Relaxed structures from a DFT study of Ar on Ir's site at the 1/2⟨110⟩ edge dislocation in Ir (Fm-3m)

They can include metastable forms and reference structures, such as a clean host or a free molecule. Learned potentials proposed many of the starting structures, and made any amorphous part.

The defect in the dipole's cell (ArIr743), relaxed in PBEsol with the first 508 atoms held:
744
Lattice="42.242 0 0 0.0701 26.5451 2.3458 0 0 9.383" pbc="T T T"
Ir 19.674 1.133 0.743
Ir 2.668 1.22 0.73
Ir 16.853 1.278 0.72
Ir 5.489 1.352 0.706
Ir 8.315 1.439 0.677
Ir 11.181 1.449 0.669
Ir 14.026 1.4 0.69
Ir 28.224 7.383 0.734
Ir 30.926 7.353 0.733
Ir 33.63 7.372 0.733
Ir 36.332 7.435 0.734
Ir 25.526 7.457 0.736
Ir 39.026 7.532 0.736
Ir 22.84 7.565 0.741
Ir 41.702 7.654 0.747
Ir 39.303 0.955 0.769
Ir 42.103 1.085 0.75
Ir 20.177 7.7 0.76
Ir 2.107 7.796 0.775
Ir 17.555 7.863 0.803
Ir 4.707 7.96 0.83
Ir 7.276 8.044 0.896
Ir 9.841 8.022 0.949
Ir 12.414 8.031 0.931
Ir 14.977 8.009 0.867
Ir 6.8 3.602 1.431
Ir 9.733 3.622 1.377
Ir 12.665 3.618 1.392
Ir 37.836 3.08 1.538
Ir 21.181 3.238 1.515
Ir 40.616 3.198 1.523
Ir 1.162 3.329 1.503
Ir 18.383 3.382 1.49
Ir 3.962 3.468 1.474
Ir 15.565 3.534 1.456
Ir 26.924 9.634 1.507
Ir 29.598 9.582 1.502
Ir 32.273 9.576 1.502
Ir 34.949 9.616 1.505
Ir 24.257 9.728 1.515
Ir 37.622 9.698 1.511
Ir 40.283 9.813 1.522
Ir 0.686 9.95 1.541
Ir 21.604 9.854 1.529
Ir 40.096 16.521 1.542
Ir 18.97 10.005 1.554
Ir 3.313 10.1 1.57
Ir 5.931 10.223 1.606
Ir 13.737 10.248 1.623
Ir 16.351 10.158 1.589
Ir 8.541 10.271 1.633
Ir 11.137 10.272 1.638
Ir 0.492 16.664 1.564
Ir 19.172 16.71 1.567
Ir 3.149 16.787 1.577
Ir 16.514 16.827 1.579
Ir 5.818 16.881 1.584
Ir 8.494 16.936 1.588
Ir 11.169 16.945 1.59
Ir 13.844 16.908 1.586
Ir 8.284 5.759 2.011
Ir 11.192 5.761 1.983
Ir 14.15 5.728 2.069
Ir 17.116 5.632 2.23
Ir 5.264 5.703 2.182
Ir 30.916 5.138 2.314
Ir 25.435 5.249 2.306
Ir 28.178 5.171 2.312
Ir 33.652 5.159 2.313
Ir 36.393 5.227 2.308
Ir 39.138 5.327 2.3
Ir 22.684 5.359 2.296
Ir 41.892 5.447 2.288
Ir 19.923 5.49 2.277
Ir 2.424 5.579 2.26
Ir 36.253 11.873 2.282
Ir 22.99 12.017 2.301
Ir 38.904 11.98 2.296
Ir 41.544 12.115 2.315
Ir 20.355 12.164 2.323
Ir 1.937 12.261 2.339
Ir 41.312 18.822 2.337
Ir 40.864 25.39 2.347
Ir 1.424 25.523 2.329
Ir 4.221 25.648 2.309
Ir 18.241 25.573 2.321
Ir 7.017 25.749 2.291
Ir 15.44 25.696 2.301
Ir 9.823 25.798 2.282
Ir 12.638 25.779 2.285
Ir 17.726 12.317 2.352
Ir 4.569 12.395 2.368
Ir 15.094 12.433 2.383
Ir 7.204 12.476 2.398
Ir 9.835 12.503 2.415
Ir 12.462 12.49 2.409
Ir 1.739 18.95 2.353
Ir 17.926 18.993 2.353
Ir 4.428 19.056 2.357
Ir 7.128 19.131 2.358
Ir 15.235 19.091 2.356
Ir 9.832 19.166 2.358
Ir 12.534 19.152 2.358
Ir 6.901 1.404 3.036
Ir 12.611 1.437 3.022
Ir 9.741 1.451 3.015
Ir 40.702 1.019 3.105
Ir 21.08 1.062 3.099
Ir 1.263 1.153 3.086
Ir 18.266 1.205 3.077
Ir 4.078 1.289 3.065
Ir 15.44 1.345 3.052
Ir 26.874 7.415 3.08
Ir 29.575 7.362 3.079
Ir 32.278 7.357 3.079
Ir 34.981 7.399 3.079
Ir 24.181 7.507 3.083
Ir 37.68 7.48 3.08
Ir 21.505 7.63 3.094
Ir 40.367 7.59 3.086
Ir 0.788 7.722 3.104
Ir 18.86 7.777 3.123
Ir 3.413 7.877 3.145
Ir 40.161 14.284 3.102
Ir 0.554 14.429 3.126
Ir 19.109 14.479 3.132
Ir 3.196 14.561 3.144
Ir 16.465 14.604 3.149
Ir 0.226 21.094 3.146
Ir 2.979 21.211 3.135
Ir 5.723 21.307 3.128
Ir 13.938 21.339 3.125
Ir 16.682 21.254 3.132
Ir 8.463 21.368 3.123
Ir 11.2 21.38 3.123
Ir 16.264 7.949 3.179
Ir 5.994 8.019 3.209
Ir 13.695 8.034 3.247
Ir 5.849 14.661 3.157
Ir 8.505 14.715 3.168
Ir 11.159 14.723 3.171
Ir 13.813 14.687 3.163
Ir 8.557 8.041 3.273
Ir 11.129 8.018 3.297
Ir 8.262 3.624 3.741
Ir 11.193 3.619 3.722
Ir 19.783 3.308 3.849
Ir 2.56 3.398 3.836
Ir 5.374 3.54 3.803
Ir 16.979 3.456 3.82
Ir 14.134 3.597 3.773
Ir 28.261 9.602 3.85
Ir 30.936 9.573 3.847
Ir 33.611 9.59 3.849
Ir 36.449 3.028 3.89
Ir 39.225 3.137 3.877
Ir 22.576 3.172 3.871
Ir 42.009 3.262 3.859
Ir 25.59 9.676 3.856
Ir 36.286 9.652 3.853
Ir 22.928 9.787 3.867
Ir 38.954 9.752 3.861
Ir 20.285 9.927 3.886
Ir 41.608 9.879 3.876
Ir 2.001 10.024 3.9
Ir 17.659 10.085 3.916
Ir 4.623 10.17 3.934
Ir 41.413 16.594 3.9
Ir 1.818 16.728 3.917
Ir 4.482 16.838 3.927
Ir 17.845 16.773 3.92
Ir 7.156 16.914 3.933
Ir 9.832 16.946 3.935
Ir 12.507 16.933 3.934
Ir 15.18 16.873 3.929
Ir 40.962 23.214 3.93
Ir 1.507 23.342 3.911
Ir 18.154 23.39 3.906
Ir 4.286 23.459 3.897
Ir 7.058 23.548 3.886
Ir 15.374 23.501 3.892
Ir 9.83 23.593 3.882
Ir 12.601 23.575 3.884
Ir 15.043 10.213 3.953
Ir 7.238 10.257 3.968
Ir 9.84 10.274 3.984
Ir 12.435 10.265 3.979
Ir 9.744 5.763 4.33
Ir 6.777 5.737 4.43
Ir 12.648 5.752 4.35
Ir 15.676 5.691 4.517
Ir 24.061 5.301 4.647
Ir 37.765 5.274 4.65
Ir 21.305 5.423 4.634
Ir 40.514 5.385 4.641
Ir 1.031 5.513 4.623
Ir 3.833 5.646 4.58
Ir 18.526 5.561 4.604
Ir 37.58 11.921 4.634
Ir 5.619 25.703 4.646
Ir 14.04 25.745 4.637
Ir 8.418 25.781 4.63
Ir 11.232 25.798 4.628
Ir 29.547 5.148 4.66
Ir 32.284 5.142 4.66
Ir 26.807 5.205 4.655
Ir 35.022 5.188 4.657
Ir 40.225 12.045 4.651
Ir 21.671 12.089 4.657
Ir 0.62 12.187 4.672
Ir 19.04 12.241 4.683
Ir 3.253 12.332 4.699
Ir 5.886 12.443 4.729
Ir 16.41 12.382 4.713
Ir 13.778 12.468 4.744
Ir 0.401 18.888 4.692
Ir 3.081 19.006 4.701
Ir 16.582 19.046 4.701
Ir 5.777 19.098 4.703
Ir 13.885 19.127 4.703
Ir 8.48 19.154 4.704
Ir 11.183 19.165 4.704
Ir 39.46 25.323 4.703
Ir 19.644 25.504 4.677
Ir 42.266 25.457 4.684
Ir 2.823 25.587 4.665
Ir 16.84 25.638 4.656
Ir 8.52 12.495 4.755
Ir 11.148 12.501 4.761
Ir 19.675 1.132 5.434
Ir 42.103 1.085 5.442
Ir 2.668 1.22 5.422
Ir 16.853 1.279 5.411
Ir 5.489 1.353 5.398
Ir 8.315 1.439 5.369
Ir 11.181 1.449 5.36
Ir 14.027 1.4 5.381
Ir 28.224 7.383 5.425
Ir 30.926 7.353 5.424
Ir 33.63 7.372 5.425
Ir 36.332 7.435 5.425
Ir 25.526 7.457 5.427
Ir 39.026 7.532 5.428
Ir 22.84 7.565 5.433
Ir 41.702 7.653 5.439
Ir 38.845 14.211 5.434
Ir 39.303 0.955 5.46
Ir 20.177 7.7 5.451
Ir 2.107 7.796 5.467
Ir 17.555 7.863 5.494
Ir 4.706 7.96 5.521
Ir 20.427 14.406 5.467
Ir 41.478 14.357 5.46
Ir 1.874 14.498 5.481
Ir 17.789 14.546 5.487
Ir 4.521 14.617 5.497
Ir 7.177 14.694 5.509
Ir 9.832 14.725 5.517
Ir 12.485 14.711 5.514
Ir 15.139 14.652 5.502
Ir 41.089 21.03 5.501
Ir 1.604 21.155 5.486
Ir 18.057 21.2 5.483
Ir 4.352 21.263 5.477
Ir 7.094 21.343 5.471
Ir 15.309 21.3 5.474
Ir 9.832 21.38 5.468
Ir 12.568 21.366 5.469
Ir 7.276 8.044 5.588
Ir 9.841 8.022 5.641
Ir 12.414 8.031 5.622
Ir 14.977 8.009 5.559
Ir 15.564 3.534 6.148
Ir 6.8 3.602 6.122
Ir 9.733 3.622 6.068
Ir 12.665 3.618 6.084
Ir 37.836 3.08 6.229
Ir 21.181 3.238 6.207
Ir 40.616 3.198 6.214
Ir 1.162 3.329 6.194
Ir 18.384 3.381 6.181
Ir 3.962 3.468 6.166
Ir 26.924 9.634 6.198
Ir 29.598 9.582 6.194
Ir 32.273 9.576 6.193
Ir 34.949 9.616 6.197
Ir 24.257 9.728 6.206
Ir 37.622 9.698 6.203
Ir 40.283 9.813 6.213
Ir 0.686 9.95 6.232
Ir 21.604 9.854 6.221
Ir 18.97 10.005 6.245
Ir 40.096 16.521 6.234
Ir 2.897 23.403 6.249
Ir 16.763 23.449 6.244
Ir 5.673 23.508 6.236
Ir 13.988 23.544 6.232
Ir 8.444 23.577 6.229
Ir 11.215 23.592 6.228
Ir 3.313 10.1 6.262
Ir 5.931 10.223 6.298
Ir 13.737 10.248 6.314
Ir 16.351 10.158 6.28
Ir 8.541 10.271 6.324
Ir 11.137 10.272 6.33
Ir 0.492 16.664 6.256
Ir 19.172 16.71 6.259
Ir 3.149 16.787 6.269
Ir 16.514 16.827 6.271
Ir 5.818 16.881 6.276
Ir 8.494 16.936 6.28
Ir 11.169 16.945 6.281
Ir 13.844 16.908 6.277
Ir 0.115 23.28 6.266
Ir 8.284 5.759 6.702
Ir 11.192 5.761 6.675
Ir 14.15 5.728 6.76
Ir 17.116 5.632 6.922
Ir 5.264 5.703 6.873
Ir 30.916 5.138 7.006
Ir 25.435 5.249 6.998
Ir 28.178 5.17 7.004
Ir 33.652 5.159 7.005
Ir 36.393 5.227 7
Ir 39.138 5.327 6.992
Ir 22.684 5.359 6.987
Ir 41.892 5.447 6.98
Ir 19.923 5.49 6.968
Ir 2.424 5.579 6.952
Ir 36.253 11.873 6.973
Ir 22.99 12.017 6.993
Ir 38.904 11.98 6.988
Ir 41.544 12.115 7.006
Ir 20.355 12.164 7.015
Ir 1.936 12.261 7.031
Ir 17.726 12.317 7.043
Ir 41.312 18.822 7.029
Ir 1.739 18.95 7.044
Ir 17.926 18.993 7.044
Ir 4.428 19.056 7.048
Ir 7.128 19.131 7.049
Ir 15.235 19.091 7.048
Ir 9.832 19.166 7.05
Ir 12.534 19.152 7.049
Ir 40.864 25.39 7.039
Ir 1.424 25.523 7.02
Ir 4.221 25.648 7.001
Ir 18.241 25.573 7.013
Ir 7.017 25.749 6.983
Ir 15.441 25.696 6.992
Ir 9.823 25.798 6.973
Ir 12.638 25.779 6.977
Ir 4.569 12.395 7.059
Ir 15.094 12.433 7.075
Ir 7.204 12.476 7.089
Ir 9.835 12.503 7.106
Ir 12.462 12.49 7.101
Ir 15.44 1.345 7.743
Ir 6.901 1.405 7.728
Ir 12.611 1.437 7.714
Ir 9.741 1.451 7.706
Ir 40.702 1.019 7.797
Ir 21.08 1.062 7.791
Ir 1.264 1.153 7.778
Ir 18.266 1.205 7.769
Ir 4.078 1.289 7.756
Ir 26.874 7.415 7.772
Ir 29.575 7.362 7.77
Ir 32.278 7.357 7.77
Ir 34.981 7.399 7.771
Ir 24.181 7.507 7.775
Ir 37.68 7.48 7.772
Ir 21.505 7.63 7.786
Ir 40.367 7.59 7.777
Ir 0.788 7.722 7.796
Ir 18.86 7.777 7.815
Ir 3.413 7.877 7.837
Ir 40.161 14.284 7.794
Ir 0.554 14.429 7.817
Ir 19.109 14.479 7.824
Ir 3.196 14.561 7.835
Ir 16.465 14.604 7.841
Ir 5.849 14.661 7.849
Ir 0.226 21.094 7.838
Ir 2.979 21.211 7.827
Ir 5.723 21.307 7.819
Ir 13.938 21.339 7.817
Ir 16.682 21.254 7.824
Ir 8.463 21.368 7.815
Ir 11.2 21.38 7.814
Ir 16.264 7.949 7.87
Ir 5.994 8.019 7.9
Ir 13.695 8.034 7.938
Ir 8.505 14.715 7.86
Ir 11.159 14.723 7.863
Ir 13.813 14.687 7.855
Ir 8.558 8.041 7.964
Ir 11.129 8.018 7.988
Ir 8.262 3.625 8.433
Ir 11.194 3.619 8.413
Ir 19.783 3.308 8.541
Ir 2.56 3.398 8.527
Ir 5.374 3.54 8.494
Ir 16.979 3.456 8.511
Ir 14.134 3.597 8.465
Ir 28.261 9.602 8.542
Ir 30.935 9.573 8.539
Ir 33.611 9.59 8.54
Ir 25.59 9.676 8.547
Ir 36.286 9.652 8.545
Ir 36.449 3.028 8.582
Ir 39.225 3.137 8.568
Ir 22.576 3.172 8.562
Ir 42.009 3.262 8.551
Ir 22.928 9.787 8.558
Ir 38.954 9.752 8.553
Ir 20.285 9.927 8.577
Ir 41.608 9.879 8.567
Ir 2.001 10.024 8.591
Ir 17.659 10.085 8.608
Ir 4.623 10.17 8.625
Ir 15.043 10.213 8.644
Ir 41.413 16.594 8.592
Ir 1.818 16.728 8.609
Ir 4.482 16.838 8.619
Ir 17.845 16.773 8.612
Ir 7.156 16.914 8.624
Ir 9.832 16.946 8.627
Ir 12.507 16.933 8.625
Ir 15.18 16.873 8.62
Ir 40.962 23.214 8.622
Ir 1.507 23.342 8.603
Ir 18.154 23.39 8.598
Ir 4.286 23.459 8.588
Ir 7.058 23.548 8.577
Ir 15.374 23.501 8.583
Ir 9.83 23.593 8.574
Ir 12.601 23.575 8.575
Ir 7.238 10.257 8.659
Ir 9.84 10.274 8.675
Ir 12.435 10.265 8.671
Ir 9.744 5.764 9.022
Ir 12.648 5.752 9.041
Ir 6.776 5.737 9.122
Ir 15.676 5.691 9.209
Ir 26.807 5.205 9.347
Ir 35.022 5.188 9.348
Ir 24.061 5.301 9.339
Ir 37.765 5.274 9.342
Ir 21.305 5.423 9.326
Ir 40.515 5.385 9.332
Ir 1.031 5.513 9.315
Ir 3.833 5.646 9.271
Ir 18.526 5.561 9.295
Ir 37.58 11.921 9.326
Ir 40.225 12.045 9.342
Ir 21.671 12.089 9.349
Ir 16.84 25.638 9.348
Ir 5.619 25.703 9.337
Ir 14.04 25.745 9.329
Ir 8.418 25.781 9.322
Ir 11.232 25.798 9.319
Ir 29.547 5.148 9.351
Ir 32.284 5.142 9.352
Ir 0.62 12.187 9.363
Ir 19.04 12.241 9.374
Ir 3.253 12.332 9.39
Ir 5.886 12.443 9.421
Ir 16.41 12.382 9.404
Ir 8.52 12.495 9.446
Ir 13.777 12.468 9.436
Ir 0.401 18.888 9.384
Ir 3.081 19.006 9.393
Ir 16.582 19.046 9.392
Ir 5.777 19.098 9.395
Ir 13.885 19.127 9.395
Ir 8.48 19.154 9.395
Ir 11.183 19.165 9.395
Ir 39.46 25.323 9.395
Ir 19.644 25.504 9.369
Ir 42.266 25.457 9.375
Ir 2.823 25.587 9.356
Ir 11.148 12.501 9.452
Ir 38.845 14.211 10.126
Ir 20.427 14.406 10.159
Ir 41.478 14.357 10.152
Ir 1.874 14.498 10.172
Ir 17.789 14.546 10.179
Ir 4.521 14.617 10.188
Ir 7.177 14.694 10.201
Ir 9.832 14.725 10.209
Ir 12.485 14.711 10.206
Ir 15.139 14.652 10.194
Ir 41.089 21.03 10.192
Ir 1.604 21.155 10.178
Ir 18.057 21.2 10.175
Ir 4.352 21.263 10.168
Ir 7.094 21.343 10.162
Ir 15.309 21.3 10.166
Ir 9.832 21.38 10.16
Ir 12.568 21.366 10.161
Ir 2.897 23.403 10.941
Ir 16.763 23.449 10.936
Ir 5.673 23.508 10.928
Ir 13.988 23.544 10.924
Ir 8.444 23.577 10.92
Ir 11.215 23.592 10.92
Ir 0.115 23.28 10.957
Ir 28.12 0.693 0.744
Ir 25.304 0.848 0.75
Ir 30.911 0.657 0.751
Ir 33.715 0.748 0.761
Ir 36.526 0.863 0.772
Ir 22.48 1.002 0.752
Ir 29.528 2.911 1.522
Ir 32.285 2.915 1.531
Ir 26.768 2.98 1.522
Ir 35.065 2.996 1.537
Ir 23.975 3.11 1.523
Ir 29.622 16.145 1.534
Ir 32.225 16.186 1.513
Ir 27.026 16.268 1.524
Ir 34.827 16.285 1.527
Ir 24.428 16.423 1.545
Ir 37.45 16.398 1.538
Ir 21.809 16.569 1.557
Ir 28.279 11.795 2.287
Ir 30.941 11.764 2.286
Ir 33.598 11.809 2.289
Ir 25.63 11.902 2.297
Ir 30.879 18.318 2.316
Ir 28.39 18.38 2.322
Ir 33.415 18.454 2.284
Ir 25.851 18.579 2.301
Ir 36.012 18.566 2.316
Ir 23.236 18.725 2.334
Ir 38.642 18.686 2.334
Ir 20.595 18.866 2.348
Ir 29.594 24.86 2.324
Ir 26.65 25.137 2.341
Ir 23.833 25.31 2.338
Ir 21.033 25.445 2.334
Ir 32.486 25.059 2.352
Ir 35.312 25.186 2.358
Ir 38.096 25.285 2.355
Ir 29.514 0.655 3.087
Ir 32.308 0.69 3.102
Ir 26.718 0.764 3.091
Ir 35.13 0.813 3.114
Ir 23.881 0.934 3.098
Ir 37.925 0.915 3.117
Ir 29.617 13.96 3.063
Ir 32.254 13.983 3.07
Ir 26.988 14.056 3.08
Ir 34.889 14.059 3.08
Ir 24.362 14.187 3.097
Ir 37.521 14.164 3.089
Ir 21.738 14.33 3.113
Ir 24.859 20.872 3.138
Ir 37.046 20.853 3.146
Ir 22.128 21.009 3.136
Ir 39.765 20.961 3.148
Ir 19.405 21.139 3.137
Ir 27.626 20.694 3.249
Ir 34.31 20.765 3.153
Ir 31.571 20.619 3.266
Ir 28.151 2.935 3.869
Ir 30.903 2.897 3.874
Ir 33.669 2.948 3.878
Ir 25.38 3.037 3.865
Ir 30.908 16.144 3.869
Ir 28.347 16.204 3.88
Ir 33.517 16.236 3.865
Ir 25.737 16.347 3.879
Ir 36.133 16.34 3.878
Ir 23.12 16.492 3.896
Ir 38.762 16.463 3.89
Ir 20.494 16.642 3.91
Ir 29.711 22.56 3.93
Ir 26.439 22.961 3.918
Ir 35.475 23.004 3.938
Ir 23.68 23.132 3.916
Ir 38.227 23.101 3.929
Ir 20.916 23.266 3.911
Ir 32.672 22.882 3.962
Ir 29.633 19.162 4.534
Ir 26.95 11.838 4.637
Ir 29.609 11.778 4.635
Ir 32.271 11.778 4.633
Ir 34.929 11.834 4.632
Ir 24.305 11.951 4.644
Ir 32.086 18.375 4.639
Ir 34.677 18.526 4.649
Ir 28.149 25.001 4.645
Ir 27.161 18.463 4.653
Ir 37.309 18.628 4.671
Ir 24.566 18.656 4.665
Ir 39.965 18.75 4.684
Ir 21.927 18.796 4.687
Ir 19.263 18.93 4.697
Ir 30.988 24.965 4.676
Ir 33.917 25.132 4.705
Ir 25.236 25.237 4.692
Ir 36.706 25.235 4.702
Ir 22.431 25.377 4.681
Ir 28.114 0.704 5.436
Ir 30.912 0.655 5.44
Ir 25.296 0.855 5.442
Ir 22.481 1.002 5.445
Ir 28.297 14 5.41
Ir 30.938 13.965 5.409
Ir 33.573 14.014 5.42
Ir 25.672 14.114 5.433
Ir 36.205 14.109 5.43
Ir 33.725 0.758 5.458
Ir 36.526 0.863 5.464
Ir 23.05 14.257 5.451
Ir 33.031 20.689 5.489
Ir 26.165 20.788 5.468
Ir 35.719 20.801 5.495
Ir 23.467 20.941 5.486
Ir 38.403 20.907 5.491
Ir 20.769 21.076 5.483
Ir 29.528 2.903 6.223
Ir 32.281 2.912 6.222
Ir 26.768 2.98 6.215
Ir 35.063 2.996 6.23
Ir 23.978 3.109 6.213
Ir 29.621 16.157 6.189
Ir 32.213 16.189 6.203
Ir 27.037 16.27 6.213
Ir 34.821 16.297 6.216
Ir 24.43 16.426 6.232
Ir 37.447 16.399 6.228
Ir 21.811 16.571 6.249
Ir 27.805 22.835 6.202
Ir 29.574 20.897 6.304
Ir 31.336 22.783 6.28
Ir 34.09 22.959 6.291
Ir 25.065 23.066 6.278
Ir 36.856 23.055 6.282
Ir 22.292 23.203 6.262
Ir 39.611 23.158 6.275
Ir 19.524 23.331 6.254
Ir 28.277 11.797 6.979
Ir 30.942 11.766 6.978
Ir 33.602 11.799 6.976
Ir 25.625 11.888 6.983
Ir 30.858 18.339 6.959
Ir 28.403 18.42 6.972
Ir 33.406 18.473 6.998
Ir 25.848 18.584 7.011
Ir 36.012 18.567 7.008
Ir 23.236 18.727 7.027
Ir 38.641 18.687 7.025
Ir 20.594 18.866 7.04
Ir 29.551 24.975 6.985
Ir 26.665 25.138 7.02
Ir 32.49 25.055 7.048
Ir 35.311 25.185 7.049
Ir 23.83 25.308 7.029
Ir 38.095 25.286 7.047
Ir 21.032 25.445 7.026
Ir 29.517 0.632 7.795
Ir 32.305 0.69 7.793
Ir 26.714 0.77 7.787
Ir 35.13 0.811 7.806
Ir 23.884 0.932 7.789
Ir 37.926 0.915 7.808
Ir 26.986 14.046 7.77
Ir 29.617 13.965 7.753
Ir 32.254 13.978 7.762
Ir 34.888 14.058 7.769
Ir 24.361 14.185 7.787
Ir 37.522 14.163 7.78
Ir 21.737 14.331 7.805
Ir 31.727 20.596 7.785
Ir 27.475 20.688 7.792
Ir 34.36 20.766 7.849
Ir 37.072 20.848 7.834
Ir 24.829 20.877 7.84
Ir 22.11 21.009 7.826
Ir 39.774 20.961 7.838
Ir 19.396 21.138 7.827
Ir 29.383 22.807 8.388
Ir 30.924 16.149 8.544
Ir 28.322 16.192 8.549
Ir 28.151 2.932 8.562
Ir 30.904 2.896 8.567
Ir 33.669 2.946 8.57
Ir 25.375 3.041 8.561
Ir 33.526 16.226 8.553
Ir 25.726 16.336 8.566
Ir 36.136 16.341 8.569
Ir 23.119 16.495 8.587
Ir 38.765 16.46 8.58
Ir 20.491 16.64 8.601
Ir 26.499 22.973 8.641
Ir 35.487 23.004 8.631
Ir 23.667 23.132 8.608
Ir 38.226 23.103 8.622
Ir 20.91 23.267 8.603
Ir 32.677 22.878 8.659
Ir 26.949 11.838 9.326
Ir 29.609 11.785 9.318
Ir 32.273 11.777 9.322
Ir 34.929 11.833 9.323
Ir 24.304 11.949 9.336
Ir 32.13 18.4 9.323
Ir 27.135 18.497 9.337
Ir 34.709 18.513 9.343
Ir 30.961 24.908 9.34
Ir 29.633 18.281 9.358
Ir 24.543 18.649 9.362
Ir 37.324 18.626 9.363
Ir 39.968 18.749 9.377
Ir 21.917 18.796 9.379
Ir 19.262 18.93 9.389
Ir 28.136 25.017 9.366
Ir 33.91 25.128 9.391
Ir 25.238 25.232 9.371
Ir 36.705 25.238 9.396
Ir 22.43 25.379 9.374
Ir 28.296 13.994 10.108
Ir 30.941 13.961 10.104
Ir 33.575 14.011 10.109
Ir 25.671 14.114 10.122
Ir 36.206 14.108 10.122
Ir 23.05 14.259 10.143
Ar 29.649 20.792 10.074
Ir 32.983 20.688 10.197
Ir 26.217 20.788 10.188
Ir 35.715 20.802 10.187
Ir 23.466 20.939 10.175
Ir 38.4 20.909 10.184
Ir 20.77 21.077 10.174
Ir 25.06 23.052 10.943
Ir 19.526 23.33 10.947
Ir 31.346 22.81 11.039
Ir 27.813 22.881 11.013
Ir 34.089 22.949 10.978
Ir 36.85 23.055 10.976
Ir 22.298 23.203 10.954
Ir 39.611 23.158 10.967
